Relaxed structures from a DFT study of interstitial H near the interface of SiO2 on Si(110)

They can include metastable forms and reference structures, such as a clean host or a free molecule. Learned potentials proposed many of the starting structures, and made any amorphous part.

A periodic cell (H7O73Si152, charge -1), relaxed in r2SCAN:
232
Lattice="10.8886 0 0 0 11.5491 0 -0.1241 0.8352 31.0585" pbc="T T T"
Si 1.538 4.109 0.534
Si 1.501 0.337 0.602
Si 7.917 2.173 0.627
Si 8.005 6.07 0.602
Si 2.874 6.066 0.662
Si 1.435 7.91 0.679
Si 2.715 9.885 0.697
Si 6.64 0.21 0.839
Si 2.915 2.212 0.76
Si 6.68 4.149 0.847
Si 8.095 9.942 0.789
Si 6.821 8.018 0.982
Si 9.518 2.216 2.418
Si 0.04 4.139 2.433
Si 9.512 6.061 2.431
H 7.877 7.906 2.401
Si 0.023 0.311 2.49
Si 10.876 7.97 2.548
Si 9.553 9.925 2.595
Si 4.042 6.049 2.698
Si 3.965 9.894 2.691
Si 5.341 0.253 2.759
Si 4.058 2.216 2.785
Si 5.395 4.137 2.773
Si 5.328 8 2.75
Si 8.181 2.202 4.43
Si 8.187 6.049 4.434
Si 1.293 0.302 4.503
Si 1.286 4.126 4.475
Si 1.292 7.972 4.524
Si 6.826 7.972 4.52
Si 8.178 9.899 4.521
Si 6.82 0.272 4.567
Si 2.643 2.217 4.618
Si 6.838 4.129 4.589
Si 2.64 6.045 4.561
Si 2.622 9.912 4.582
Si 10.843 0.278 6.445
Si 9.488 2.197 6.407
Si 10.838 4.126 6.418
Si 9.48 6.048 6.415
Si 5.421 0.278 6.469
Si 4.062 2.208 6.49
Si 5.431 4.131 6.478
Si 4.062 6.057 6.451
Si 5.446 7.975 6.458
Si 10.84 7.969 6.46
Si 4.059 9.894 6.461
Si 9.491 9.9 6.467
Si 8.126 2.2 8.342
Si 1.331 4.126 8.343
Si 1.337 0.274 8.365
Si 6.768 0.273 8.394
Si 2.695 2.202 8.397
Si 6.773 4.13 8.401
Si 2.701 6.048 8.371
Si 8.127 6.058 8.354
Si 1.338 7.971 8.375
Si 6.759 7.976 8.409
Si 2.702 9.898 8.39
Si 8.127 9.896 8.387
Si 4.048 2.199 10.321
Si 9.497 2.197 10.263
Si -0.034 4.129 10.269
Si 5.41 4.125 10.321
Si 4.051 6.051 10.305
Si 9.495 6.056 10.272
Si -0.02 7.974 10.307
Si 5.415 7.976 10.342
Si 4.049 9.895 10.331
Si 9.502 9.894 10.299
Si -0.028 11.82 10.291
Si 5.408 11.821 10.316
Si 2.674 2.197 12.23
Si 8.136 2.194 12.189
Si 1.323 4.131 12.201
Si 6.78 4.125 12.233
Si 2.693 6.052 12.224
Si 8.14 6.054 12.202
Si 8.152 9.894 12.228
Si 1.323 11.814 12.23
Si 6.781 11.81 12.225
Si 1.329 7.976 12.251
Si 6.777 7.983 12.271
Si 2.693 9.898 12.265
Si 4.062 2.181 14.126
Si 9.513 2.191 14.093
Si -0.033 4.122 14.125
Si 4.076 6.067 14.132
Si 9.492 6.059 14.122
Si 5.414 11.82 14.143
Si 5.407 4.111 14.151
Si -0.026 7.974 14.19
Si 5.413 7.992 14.209
Si 4.032 9.902 14.219
Si 9.491 9.889 14.167
Si -0.028 11.814 14.163
Si 8.206 2.197 16.026
Si 1.45 4.104 15.96
Si 2.709 6.063 16.03
Si 8.069 6.05 15.992
Si 2.764 2.162 16.069
Si 6.779 4.092 16.06
Si 8.075 9.903 16.055
Si 1.316 11.846 16.108
Si 6.778 11.851 16.056
Si 1.294 7.966 16.158
Si 6.699 7.986 16.195
Si 2.665 9.897 16.175
Si 9.495 5.936 17.814
Si 9.626 2.325 17.928
Si 0.168 4.188 17.863
Si 4.113 2.179 18.015
Si 5.449 4.108 18.015
Si 4.021 5.98 17.97
Si 10.678 7.959 18.011
Si 9.413 9.959 17.96
Si -0.052 11.818 18.047
Si 5.452 11.795 17.999
Si 5.276 7.936 18.16
Si 3.985 9.973 18.161
O 8.575 2.757 19.13
O 8.583 5.513 19.134
H 3.212 2.185 19.208
O 0.992 4.33 19.304
O 3.088 5.936 19.327
O 6.423 11.707 19.329
O 6.359 4.134 19.403
O 8.527 10.083 19.354
O 0.854 11.608 19.411
O 6.075 7.662 19.597
O 3.128 10.287 19.551
Si 7.947 4.136 19.713
Si 1.896 5.323 20.219
Si 0.278 7.92 20.298
Si 7.425 10.843 20.254
Si 1.766 10.661 20.364
O 1.027 6.559 20.795
O 1.06 9.264 20.763
H 9.842 7.946 20.943
Si 6.101 8.179 21.124
O 6.649 9.702 21.1
O 8.292 4.112 21.266
O 8.087 11.889 21.294
O 2.494 4.503 21.465
O 1.964 11.459 21.744
O 4.625 8.211 21.806
O 6.988 7.198 22.081
O 3.105 2.097 22.385
O 4.954 3.981 22.359
Si 3.36 3.687 22.532
Si 8.74 4.595 22.722
Si 7.704 0.831 22.789
O 6.61 2.014 22.791
O 9.2 6.156 22.78
Si 2.092 0.972 22.955
O 9.979 3.714 23.235
Si 8.115 7.267 23.264
O 0.714 1.683 23.423
Si 6.09 3.419 23.386
Si 4.457 8.334 23.416
O 8.432 8.862 23.424
O 9.037 1.273 23.557
O 7.379 4.377 23.595
O 7.02 11.155 23.556
O 3.226 9.288 23.792
Si 10.218 2.286 23.968
O 4.129 6.864 24.028
O 5.845 8.909 24.036
O 2.943 4.059 24.062
Si 7.25 9.706 24.189
O 2.689 11.773 24.264
O 0.797 10.07 24.626
H 0.363 9.223 24.747
O 5.352 3.285 24.83
O 7.846 6.842 24.822
Si 2.394 10.264 24.788
Si 3.903 3.803 25.356
O 10.133 2.529 25.571
Si 3.617 6.706 25.565
O 2.014 6.972 25.651
O 7.636 9.929 25.74
O 10.302 7.162 25.905
O 9.095 4.879 26.112
O 4.003 5.233 26.115
Si 8.824 6.474 26.069
H 6.725 0.722 26.225
O 3.277 2.673 26.306
O 2.864 10.016 26.32
O 4.377 7.85 26.399
Si 9.47 3.433 26.744
Si 0.81 7.034 26.73
Si 6.796 10.908 26.749
O 5.323 10.302 26.884
Si 4.1 9.293 27.089
O 8.131 2.792 27.396
O 8.14 7.038 27.409
O 1.379 1.298 27.558
Si 2.655 2.266 27.732
O 0.881 5.741 27.662
O 1.002 8.298 27.701
O 10.482 3.574 28
O 7.479 10.896 28.208
O 9.874 12.034 28.299
O 2.183 3.619 28.491
O 9.672 9.437 28.504
O 3.732 1.458 28.631
Si 0.8 4.451 28.613
O 7.306 4.944 28.62
O 3.934 8.963 28.659
Si 0.541 12.126 28.738
O 5.918 2.8 28.821
Si 7.427 3.354 28.751
Si 7.413 6.538 28.763
O 5.932 7.179 28.87
Si 0.343 9.184 28.868
O 1.106 10.615 28.916
Si 8.931 10.835 28.87
Si 4.805 2.036 29.697
Si 4.824 8.052 29.69
O 8.345 6.883 30.048
O 8.279 2.95 30.079
O 0.669 1.345 30.158
O 0.563 4.861 30.154
O 0.456 8.517 30.328
O 3.78 7.039 30.427
O 8.861 10.977 30.465
O 5.529 0.881 30.556
H 3.548 10.711 30.627
O 4.014 3.033 30.694
O 5.593 8.999 30.721
H 5.596 5.034 30.771

A periodic cell (H7O73Si152, charge -1), relaxed in r2SCAN:
232
Lattice="10.8886 0 0 0 11.5491 0 -0.1241 0.8352 31.0585" pbc="T T T"
Si 1.505 0.296 0.632
Si 7.907 2.157 0.65
Si 1.525 4.093 0.572
Si 1.528 7.86 0.601
Si 2.921 6.01 0.712
Si 7.939 6.059 0.652
H 9.807 8.028 0.729
Si 2.755 9.861 0.719
Si 6.599 0.21 0.846
Si 2.895 2.191 0.802
Si 6.64 4.124 0.846
Si 8.047 9.953 0.831
Si 6.696 8.034 0.861
Si 10.618 7.974 2.089
Si 9.504 2.193 2.444
Si 0.006 0.293 2.507
Si 0.022 4.109 2.46
Si 9.472 5.988 2.468
Si 4.08 6.027 2.744
Si 3.986 9.874 2.729
Si 9.495 9.951 2.655
Si 5.338 0.239 2.789
Si 4.054 2.2 2.818
Si 5.406 4.109 2.807
Si 5.386 7.988 2.781
Si 1.187 7.961 4.388
Si 1.304 0.26 4.513
Si 8.188 2.184 4.465
Si 1.298 4.137 4.488
Si 8.196 6.03 4.491
Si 6.816 0.263 4.599
Si 2.626 2.2 4.636
Si 6.844 4.109 4.619
Si 2.615 6.093 4.569
Si 6.832 7.961 4.609
Si 2.596 9.836 4.595
Si 8.18 9.896 4.598
Si 9.507 2.187 6.429
Si 10.848 4.124 6.432
Si 4.047 6.037 6.448
Si 9.512 6.06 6.449
Si 0.008 7.961 6.432
Si 5.416 0.268 6.494
Si 10.856 0.262 6.458
Si 4.055 2.197 6.505
Si 5.427 4.119 6.499
Si 5.418 7.963 6.494
Si 4.045 9.891 6.462
Si 9.523 9.874 6.512
Si 1.346 0.263 8.38
Si 6.777 0.265 8.41
Si 2.697 2.195 8.416
Si 8.137 2.191 8.359
Si 1.338 4.121 8.36
Si 6.78 4.117 8.415
Si 2.706 6.044 8.385
Si 8.136 6.047 8.369
Si 1.336 7.961 8.382
Si 6.769 7.966 8.423
Si 2.706 9.883 8.404
Si 8.137 9.887 8.411
Si 4.056 2.192 10.336
Si 9.506 2.189 10.278
Si -0.028 4.123 10.282
Si 5.419 4.118 10.335
Si 4.058 6.043 10.315
Si 9.501 6.05 10.289
Si -0.011 7.966 10.321
Si 4.054 9.889 10.342
Si 9.51 9.884 10.322
Si -0.022 11.812 10.305
Si 5.416 11.814 10.33
Si 5.419 7.968 10.354
Si 2.679 2.192 12.243
Si 8.142 2.188 12.202
Si 1.329 4.126 12.212
Si 6.787 4.12 12.248
Si 2.698 6.048 12.233
Si 8.147 6.049 12.216
Si 8.159 9.889 12.245
Si 1.329 11.808 12.242
Si 6.787 11.804 12.24
Si 1.333 7.971 12.265
Si 6.784 7.977 12.282
Si 2.699 9.893 12.276
Si 4.067 2.177 14.139
Si 9.518 2.186 14.105
Si -0.027 4.117 14.135
Si 4.082 6.062 14.138
Si 9.5 6.055 14.135
Si 5.411 4.107 14.163
Si -0.018 7.97 14.204
Si 5.416 7.989 14.217
Si 4.037 9.898 14.229
Si 9.499 9.885 14.181
Si -0.023 11.81 14.173
Si 5.419 11.816 14.157
Si 8.207 2.196 16.036
Si 1.456 4.099 15.968
Si 8.071 6.048 16.001
Si 2.716 6.059 16.035
Si 2.771 2.159 16.083
Si 6.78 4.091 16.073
Si 8.078 9.901 16.063
Si 1.322 11.843 16.117
Si 6.781 11.85 16.07
Si 1.303 7.962 16.17
Si 6.704 7.985 16.201
Si 2.671 9.895 16.186
Si 9.498 5.935 17.82
Si 9.628 2.324 17.936
Si 0.169 4.187 17.866
Si 4.119 2.178 18.03
Si 5.452 4.11 18.032
Si 4.024 5.984 17.974
Si 10.682 7.956 18.018
Si 9.417 9.953 17.963
Si -0.053 11.816 18.05
Si 5.461 11.794 18.017
Si 5.28 7.938 18.164
Si 3.989 9.975 18.173
O 8.579 2.757 19.14
O 8.589 5.514 19.142
H 3.216 2.182 19.221
O 0.993 4.332 19.307
O 3.074 5.961 19.319
O 6.435 11.705 19.347
O 6.366 4.137 19.418
O 8.531 10.069 19.358
O 0.852 11.606 19.414
O 6.079 7.662 19.602
O 3.126 10.287 19.56
Si 7.955 4.138 19.723
Si 1.893 5.335 20.215
Si 0.269 7.921 20.306
Si 7.437 10.833 20.263
Si 1.76 10.659 20.368
O 1.016 6.558 20.803
O 1.055 9.263 20.769
H 9.834 7.949 20.954
Si 6.096 8.18 21.128
O 6.659 9.697 21.113
O 8.312 4.115 21.274
O 8.115 11.864 21.308
O 2.51 4.521 21.454
O 1.948 11.461 21.748
O 4.613 8.234 21.794
O 6.96 7.191 22.098
O 3.099 2.105 22.346
O 4.967 3.973 22.343
Si 3.37 3.69 22.51
Si 8.743 4.595 22.735
Si 7.723 0.824 22.793
O 6.627 2.003 22.762
O 9.182 6.16 22.806
Si 2.098 0.985 22.944
O 9.989 3.724 23.255
Si 8.085 7.26 23.283
O 0.729 1.695 23.445
Si 6.097 3.398 23.368
Si 4.434 8.343 23.404
O 8.405 8.853 23.441
O 9.051 1.281 23.563
O 7.379 4.361 23.598
O 7.035 11.166 23.585
O 3.189 9.277 23.786
Si 10.228 2.294 23.984
O 2.954 4.052 24.041
O 4.12 6.858 23.99
O 5.81 8.935 24.041
Si 7.229 9.706 24.204
O 2.732 11.792 24.239
O 0.805 10.147 24.65
O 5.353 3.239 24.806
O 7.795 6.836 24.839
H 0.342 9.329 24.843
Si 2.41 10.296 24.781
Si 3.914 3.783 25.33
Si 3.603 6.67 25.521
O 10.13 2.534 25.588
O 1.991 6.867 25.603
O 7.619 9.896 25.759
O 10.274 7.117 25.855
O 9.034 4.862 26.11
O 4.042 5.216 26.079
Si 8.791 6.46 26.069
O 3.266 2.674 26.285
O 2.917 10.063 26.303
H 6.7 12.21 26.335
O 4.331 7.83 26.359
Si 0.789 7.037 26.671
Si 9.456 3.437 26.756
Si 6.809 10.836 26.824
O 5.356 10.202 27.02
Si 4.078 9.251 27.091
O 8.137 2.776 27.431
O 8.157 7.038 27.433
O 0.991 8.41 27.478
O 1.352 1.36 27.565
Si 2.639 2.315 27.721
O 0.837 5.854 27.745
O 10.478 3.635 27.997
O 7.537 10.795 28.258
O 9.892 12.007 28.347
O 2.182 3.695 28.444
O 3.715 1.51 28.623
Si 0.793 4.509 28.623
O 3.831 8.845 28.639
O 9.756 9.413 28.638
O 7.366 4.944 28.673
Si 0.567 12.133 28.744
Si 7.438 3.348 28.785
Si 7.421 6.541 28.785
O 5.915 7.144 28.84
Si 0.468 9.187 28.789
O 5.909 2.843 28.854
O 1.183 10.639 28.863
Si 8.977 10.8 28.948
Si 4.764 7.962 29.645
Si 4.779 2.072 29.705
O 8.282 2.918 30.108
O 8.289 6.944 30.097
O 0.819 8.388 30.13
O 0.702 1.324 30.178
O 0.571 4.853 30.182
O 3.812 6.928 30.449
O 8.839 11.011 30.53
O 5.496 0.906 30.555
O 5.513 8.982 30.645
H 3.584 10.76 30.646
O 3.967 3.045 30.707
H 5.545 4.961 30.783

A periodic cell (H7O73Si152, net moment 1 μB), relaxed in r2SCAN:
232
Lattice="10.8886 0 0 0 11.5491 0 -0.1241 0.8352 31.0585" pbc="T T T"
Si 1.516 4.088 0.538
Si 8.445 5.564 0.489
Si 1.51 0.32 0.611
Si 7.951 2.087 0.627
Si 2.854 6.036 0.686
Si 1.437 7.895 0.664
Si 2.721 9.867 0.709
Si 6.631 0.171 0.828
Si 2.917 2.205 0.771
Si 8.099 9.915 0.794
Si 6.724 4.048 0.852
Si 6.595 8.146 0.872
H 7.274 6.785 1.076
Si 9.512 2.188 2.438
Si 0.023 0.289 2.495
Si 0.055 4.094 2.454
Si 9.572 6.016 2.507
Si 0.01 7.952 2.552
Si 9.55 9.896 2.624
Si 4.07 6.046 2.693
Si 3.953 9.922 2.719
Si 5.349 0.257 2.761
Si 4.067 2.225 2.791
Si 5.425 4.139 2.77
Si 5.324 8.036 2.798
Si 1.287 0.288 4.519
Si 8.189 2.195 4.452
Si 1.303 4.109 4.494
Si 8.196 6.054 4.479
Si 1.302 7.958 4.538
Si 6.819 0.273 4.576
Si 2.655 2.197 4.629
Si 6.847 4.127 4.598
Si 2.659 6.035 4.561
Si 6.823 7.976 4.589
Si 2.618 9.905 4.61
Si 8.18 9.9 4.555
Si 9.495 2.201 6.426
Si 10.849 4.128 6.434
Si 5.431 0.273 6.484
Si 10.848 0.281 6.463
Si 4.068 2.199 6.503
Si 5.44 4.123 6.488
Si 4.062 6.041 6.462
Si 9.489 6.051 6.451
Si 5.425 7.97 6.489
Si 10.853 7.965 6.476
Si 4.056 9.899 6.483
Si 9.507 9.896 6.49
Si 1.343 0.275 8.381
Si 6.777 0.272 8.408
Si 2.701 2.203 8.412
Si 8.133 2.201 8.359
Si 1.334 4.125 8.361
Si 6.776 4.125 8.416
Si 2.705 6.046 8.387
Si 8.134 6.05 8.381
Si 1.345 7.971 8.392
Si 6.771 7.972 8.422
Si 2.704 9.898 8.413
Si 8.134 9.895 8.403
Si 4.052 2.199 10.336
Si 9.502 2.198 10.279
Si -0.029 4.128 10.286
Si 5.414 4.125 10.335
Si 4.056 6.051 10.317
Si 9.501 6.055 10.296
Si -0.017 7.972 10.322
Si 4.055 9.897 10.348
Si 9.509 9.894 10.313
Si -0.025 11.822 10.305
Si 5.414 11.822 10.328
Si 5.417 7.976 10.351
Si 2.676 2.198 12.243
Si 8.139 2.196 12.202
Si 1.327 4.133 12.215
Si 6.784 4.127 12.246
Si 2.695 6.054 12.234
Si 8.143 6.055 12.22
Si 8.155 9.896 12.239
Si 1.326 11.816 12.242
Si 6.786 11.812 12.237
Si 1.333 7.977 12.264
Si 6.782 7.984 12.279
Si 2.695 9.9 12.278
Si 4.065 2.183 14.136
Si 9.515 2.193 14.104
Si -0.031 4.124 14.136
Si 4.079 6.069 14.139
Si 9.496 6.06 14.137
Si 5.407 4.113 14.16
Si -0.025 7.977 14.2
Si 5.413 7.995 14.212
Si 4.034 9.905 14.229
Si 9.495 9.892 14.176
Si -0.028 11.816 14.171
Si 5.416 11.822 14.153
Si 8.204 2.201 16.034
Si 1.453 4.106 15.967
Si 2.71 6.066 16.034
Si 8.067 6.053 16.002
Si 2.765 2.165 16.078
Si 6.777 4.096 16.069
Si 8.074 9.907 16.06
Si 1.317 11.849 16.114
Si 6.778 11.855 16.065
Si 1.297 7.969 16.166
Si 6.701 7.99 16.195
Si 2.666 9.901 16.182
Si 9.495 5.941 17.822
Si 9.625 2.329 17.935
Si 0.166 4.193 17.866
Si 4.112 2.183 18.024
Si 5.446 4.113 18.025
Si 4.021 5.989 17.973
Si 10.678 7.963 18.016
Si 9.412 9.961 17.963
Si -0.056 11.821 18.049
Si 5.452 11.801 18.009
Si 5.277 7.942 18.156
Si 3.985 9.978 18.167
O 8.573 2.761 19.136
O 8.584 5.518 19.142
H 3.206 2.187 19.213
O 0.99 4.336 19.305
O 3.076 5.958 19.321
O 6.428 11.715 19.336
O 6.359 4.141 19.409
O 8.526 10.084 19.356
O 0.852 11.609 19.41
O 6.086 7.672 19.587
O 3.124 10.287 19.553
Si 7.947 4.141 19.718
Si 1.891 5.335 20.216
Si 0.272 7.925 20.303
Si 7.427 10.848 20.258
Si 1.761 10.662 20.364
O 1.018 6.563 20.802
O 1.054 9.268 20.77
H 9.833 7.954 20.945
Si 6.097 8.188 21.114
O 6.649 9.709 21.105
O 8.292 4.117 21.272
O 8.094 11.886 21.302
O 2.501 4.516 21.456
O 1.956 11.466 21.741
O 4.613 8.223 21.779
O 6.971 7.204 22.081
O 3.108 2.104 22.366
O 4.959 3.99 22.356
Si 3.364 3.694 22.517
Si 8.739 4.605 22.725
Si 7.708 0.839 22.791
O 6.613 2.019 22.783
O 9.19 6.169 22.784
Si 2.093 0.986 22.942
O 9.984 3.733 23.243
Si 8.098 7.275 23.26
O 0.72 1.7 23.423
Si 6.092 3.422 23.38
Si 4.434 8.34 23.386
O 8.409 8.869 23.435
O 9.041 1.289 23.557
O 7.381 4.38 23.602
O 7.023 11.174 23.577
O 3.19 9.278 23.765
Si 10.222 2.301 23.963
O 2.939 4.058 24.048
O 4.114 6.862 23.989
O 5.809 8.933 24.023
Si 7.221 9.714 24.19
O 2.694 11.784 24.25
H 0.355 9.233 24.617
O 0.779 10.094 24.615
O 5.349 3.28 24.824
O 7.823 6.845 24.818
Si 2.379 10.275 24.754
Si 3.899 3.801 25.337
Si 3.598 6.695 25.521
O 10.134 2.542 25.572
O 1.992 6.95 25.613
O 7.584 9.912 25.754
O 10.277 7.175 25.919
O 9.081 4.892 26.124
O 3.998 5.235 26.094
Si 8.8 6.484 26.061
O 3.265 2.678 26.294
O 2.858 10.033 26.289
H 6.671 12.248 26.284
O 4.352 7.849 26.353
Si 9.47 3.445 26.739
Si 0.803 7.032 26.704
Si 6.767 10.878 26.786
O 5.304 10.263 26.99
Si 4.056 9.272 27.064
O 8.129 2.809 27.401
O 8.085 7.047 27.392
O 1.383 1.3 27.575
Si 2.659 2.276 27.723
O 0.874 5.749 27.657
O 1.036 8.296 27.672
O 10.481 3.577 28
O 7.49 10.86 28.232
O 9.874 12.019 28.346
O 2.187 3.626 28.49
O 9.707 9.415 28.472
O 3.755 1.487 28.62
Si 0.803 4.457 28.601
O 3.826 8.875 28.623
Si 7.373 6.562 28.749
Si 0.551 12.118 28.749
Si 7.468 3.353 28.78
O 7.449 4.96 28.751
O 5.835 7.072 28.798
Si 0.378 9.173 28.84
O 5.933 2.87 28.858
O 1.128 10.609 28.92
Si 8.948 10.79 28.871
Si 4.729 7.945 29.6
Si 4.817 2.063 29.693
O 8.194 7.121 30.047
O 8.31 2.855 30.085
O 0.572 4.867 30.147
O 0.68 1.331 30.175
O 0.484 8.497 30.303
O 3.744 6.968 30.431
O 5.539 0.883 30.532
O 8.876 10.854 30.482
O 5.543 8.929 30.594
O 4.019 3.033 30.713
H 3.57 10.692 30.651
H 5.687 5.051 30.752

A periodic cell (H7O73Si152, charge +1), relaxed in r2SCAN:
232
Lattice="10.8886 0 0 0 11.5491 0 -0.1241 0.8352 31.0585" pbc="T T T"
H 10.865 9.523 0.186
Si 1.418 4.102 0.489
Si 1.506 0.365 0.604
Si 7.926 2.183 0.624
Si 3.011 5.816 0.621
Si 7.956 6.109 0.625
Si 1.009 8.555 0.624
Si 2.91 2.26 0.761
Si 6.67 4.162 0.837
Si 2.838 9.983 0.792
Si 8.036 9.977 0.84
Si 6.601 0.26 0.877
Si 6.693 8.066 0.855
Si 9.49 2.218 2.431
Si -0.003 4.148 2.442
Si 0.013 0.319 2.493
Si 9.489 6.067 2.452
Si 10.848 7.97 2.637
Si 4.054 6.146 2.703
Si 9.516 9.94 2.657
Si 5.346 0.334 2.81
Si 4.015 2.269 2.803
Si 5.376 4.169 2.756
Si 5.417 8.059 2.785
Si 4.039 9.951 2.771
Si 1.28 0.315 4.513
Si 8.172 2.25 4.45
Si 1.271 4.159 4.476
Si 8.181 6.079 4.474
Si 6.809 0.334 4.613
Si 2.614 2.243 4.636
Si 6.805 4.178 4.596
Si 2.635 6.073 4.567
Si 1.294 7.996 4.572
Si 6.829 8.008 4.627
Si 2.627 9.935 4.612
Si 8.16 9.955 4.583
Si 9.483 2.241 6.424
Si 10.837 4.164 6.436
Si 9.485 6.083 6.445
Si 5.409 0.315 6.506
Si 10.836 0.313 6.459
Si 4.04 2.238 6.508
Si 5.42 4.153 6.5
Si 4.052 6.072 6.465
Si 5.412 8.002 6.507
Si 10.839 8.004 6.498
Si 4.045 9.932 6.496
Si 9.491 9.935 6.509
Si 1.326 0.304 8.384
Si 6.761 0.303 8.424
Si 2.685 2.23 8.421
Si 8.123 2.227 8.362
Si 6.766 4.15 8.421
Si 1.325 4.153 8.363
Si 2.69 6.075 8.389
Si 8.117 6.078 8.374
Si 1.332 8 8.409
Si 6.757 8 8.434
Si 2.69 9.927 8.423
Si 8.117 9.925 8.418
Si -0.037 0.293 10.31
Si 5.401 0.295 10.342
Si 4.041 2.22 10.342
Si 9.492 2.218 10.282
Si 5.402 4.145 10.338
Si 10.845 4.149 10.287
Si 4.046 6.071 10.318
Si 9.488 6.075 10.292
Si -0.032 7.994 10.333
Si 9.496 9.916 10.323
Si 5.403 7.997 10.359
Si 4.042 9.92 10.356
Si 2.664 2.213 12.247
Si 8.127 2.21 12.204
Si 1.316 4.147 12.216
Si 6.773 4.141 12.248
Si 2.682 6.067 12.234
Si 8.13 6.069 12.218
Si 8.142 9.911 12.245
Si 1.317 11.831 12.245
Si 6.775 11.827 12.248
Si 1.322 7.991 12.271
Si 6.771 7.998 12.282
Si 2.683 9.915 12.284
Si 4.056 2.192 14.14
Si 9.506 2.201 14.104
Si -0.042 4.131 14.137
Si 4.069 6.075 14.137
Si 9.486 6.067 14.136
Si 5.397 4.121 14.162
Si -0.037 7.984 14.203
Si 5.401 8.002 14.211
Si 4.025 9.913 14.233
Si 9.486 9.9 14.178
Si -0.037 11.825 14.173
Si 5.405 11.831 14.162
Si 8.195 2.202 16.033
Si 1.442 4.107 15.969
Si 2.699 6.066 16.03
Si 8.061 6.053 16.004
Si 2.755 2.167 16.081
Si 6.77 4.097 16.069
Si 8.063 9.909 16.056
Si 1.309 11.85 16.115
Si 6.767 11.857 16.074
Si 1.289 7.968 16.165
Si 6.694 7.991 16.186
Si 2.655 9.9 16.184
Si 9.488 5.933 17.828
Si 9.619 2.324 17.934
Si 0.162 4.187 17.876
Si 4.102 2.178 18.028
Si 5.434 4.108 18.022
Si 4.012 5.984 17.967
Si 10.672 7.956 18.014
Si 9.406 9.951 17.955
Si -0.067 11.814 18.048
Si 5.437 11.791 18.019
Si 5.275 7.932 18.144
Si 3.974 9.964 18.17
O 8.554 2.749 19.124
O 8.578 5.505 19.146
H 3.192 2.189 19.213
O 0.993 4.327 19.311
O 3.071 5.957 19.316
O 8.514 10.061 19.343
O 6.411 11.69 19.345
O 6.346 4.137 19.405
O 0.841 11.595 19.407
O 6.111 7.648 19.555
O 3.1 10.251 19.555
Si 7.933 4.128 19.715
Si 1.896 5.329 20.22
Si 0.26 7.908 20.301
Si 7.418 10.817 20.253
Si 1.742 10.643 20.361
O 1.018 6.555 20.803
O 1.017 9.262 20.793
H 9.816 7.92 20.932
Si 6.118 8.14 21.089
O 6.652 9.669 21.101
O 8.274 4.084 21.269
O 8.095 11.849 21.296
O 2.518 4.518 21.46
O 4.631 8.159 21.748
O 1.934 11.442 21.745
O 6.993 7.149 22.05
O 3.104 2.093 22.341
O 4.974 3.961 22.363
Si 3.376 3.679 22.514
Si 8.743 4.561 22.716
Si 7.717 0.802 22.785
O 6.629 1.985 22.787
O 9.211 6.119 22.775
Si 2.109 0.971 22.934
O 9.991 3.683 23.22
Si 8.123 7.233 23.227
O 8.442 8.831 23.349
Si 6.105 3.386 23.385
Si 4.465 8.295 23.352
O 9.064 1.231 23.542
O 0.737 1.661 23.452
O 7.396 4.342 23.613
O 7.038 11.138 23.579
O 3.236 9.256 23.726
H 0.409 9.608 23.948
Si 10.226 2.261 23.955
O 4.149 6.827 23.981
O 5.845 8.88 23.982
O 2.955 4.023 24.052
Si 7.259 9.658 24.132
O 2.731 11.752 24.221
O 0.85 9.902 24.748
Si 2.433 10.239 24.732
O 5.362 3.23 24.828
O 7.848 6.842 24.801
Si 3.918 3.769 25.338
Si 3.634 6.661 25.509
O 10.108 2.511 25.561
O 2.03 6.9 25.586
O 7.675 9.789 25.686
O 10.3 7.136 25.902
Si 8.819 6.472 26.047
O 9.055 4.871 26.12
O 4.039 5.204 26.091
O 3.273 2.663 26.312
O 2.931 10.041 26.265
O 4.38 7.814 26.357
H 6.957 12.134 26.429
Si 9.444 3.421 26.718
Si 0.833 7.004 26.656
Si 6.921 10.717 26.783
O 5.4 10.228 26.913
Si 4.129 9.268 27.017
O 8.116 2.782 27.409
O 8.148 7.047 27.407
O 1.392 1.248 27.563
O 0.888 5.712 27.614
Si 2.649 2.246 27.725
O 1.103 8.234 27.663
O 10.46 3.545 27.979
O 7.629 10.459 28.213
O 9.944 11.81 28.328
O 2.154 3.583 28.509
Si 0.78 4.431 28.555
O 3.897 8.926 28.595
O 3.735 1.474 28.654
O 7.38 4.958 28.7
Si 0.611 12.007 28.731
Si 7.45 3.359 28.766
Si 7.442 6.556 28.762
O 5.925 2.849 28.871
O 5.932 7.155 28.866
Si 0.603 9.058 28.928
O 9.881 9.249 28.891
O 1.278 10.536 28.915
Si 9.024 10.626 28.962
Si 4.793 8.034 29.593
Si 4.796 2.075 29.707
O 8.3 2.932 30.096
O 0.511 4.862 30.106
O 8.307 6.981 30.084
O 0.704 1.246 30.156
O 3.75 7.024 30.378
O 1.017 8.352 30.366
O 8.717 11.015 30.489
O 5.499 0.922 30.595
H 3.56 10.705 30.645
O 4 3.087 30.701
O 5.491 9.008 30.664
H 5.599 5.061 30.753
